Relaxed crystal structures

RbBiCu2F8 (I422), relaxed in r2SCAN:
{"group": "I422", "cell": {"a": 5.866, "c": 10.417}, "sites": [["Rb", "2a", 0, 0, 0], ["Bi", "2b", 0, 0, 0.5], ["Cu", "4d", 0, 0.5, 0.25], ["F", "16k", 0.134, 0.3076, 0.6259]]}

RbCuCl3 (C2/c), relaxed in r2SCAN:
{"group": "C2/c", "cell": {"a": 7.027, "b": 11.867, "c": 6.213, "beta": 89.51}, "sites": [["Rb", "4e", 0, 0.6628, 0.25], ["Cu", "4a", 0, 0, 0], ["Cl", "4e", 0, 0.1484, 0.25], ["Cl", "8f", 0.2421, 0.9154, 0.1845]]}

RbCuCl2F (I4/mcm), relaxed in r2SCAN:
{"group": "I4/mcm", "cell": {"a": 7.473, "c": 7.77}, "sites": [["Rb", "4a", 0, 0, 0.25], ["Cu", "4d", 0, 0.5, 0], ["F", "4b", 0, 0.5, 0.25], ["Cl", "8h", 0.2122, 0.7122, 0]]}

RbCu3O4 (P4/mmm), relaxed in r2SCAN:
{"group": "P4/mmm", "cell": {"a": 5.436, "c": 4.354}, "sites": [["Rb", "1d", 0.5, 0.5, 0.5], ["Cu", "1a", 0, 0, 0], ["Cu", "2f", 0, 0.5, 0], ["O", "4j", 0.2343, 0.2343, 0]]}

RbCu2O3 (I41/amd), relaxed in r2SCAN:
{"group": "I4_1/amd", "origin": 2, "cell": {"a": 5.719, "c": 10.589}, "sites": [["Rb", "4a", 0, 0.75, 0.125], ["Cu", "8d", 0, 0, 0.5], ["O", "4b", 0, 0.25, 0.375], ["O", "8e", 0, 0.25, 0.1423]]}

RbCu2O2F (I41md), relaxed in r2SCAN:
{"group": "I4_1md", "cell": {"a": 5.808, "c": 10.598}, "sites": [["Rb", "4a", 0, 0, 0.498], ["Cu", "8b", 0, 0.2389, 0.1279], ["O", "4a", 0, 0, -0.005], ["O", "4a", 0, 0, 0.243], ["F", "4a", 0, 0, 0.755]]}

RbCuCl2F (C2/c), relaxed in r2SCAN:
{"group": "C2/c", "cell": {"a": 7.026, "b": 11.555, "c": 5.852, "beta": 95.66}, "sites": [["Rb", "4e", 0, 0.6513, 0.25], ["Cu", "4a", 0, 0, 0], ["F", "4e", 0, 0.1069, 0.25], ["Cl", "8f", 0.2433, 0.8993, 0.2034]]}

RbCu2VO5 (P4mm), relaxed in r2SCAN:
{"group": "P4mm", "cell": {"a": 5.385, "c": 4.703}, "sites": [["Rb", "1b", 0.5, 0.5, 0.5], ["V", "1a", 0, 0, 0.1242], ["Cu", "2c", 0.5, 0, -0.0096], ["O", "4d", 0.2346, 0.2346, 0.009], ["O", "1a", 0, 0, 0.467]]}
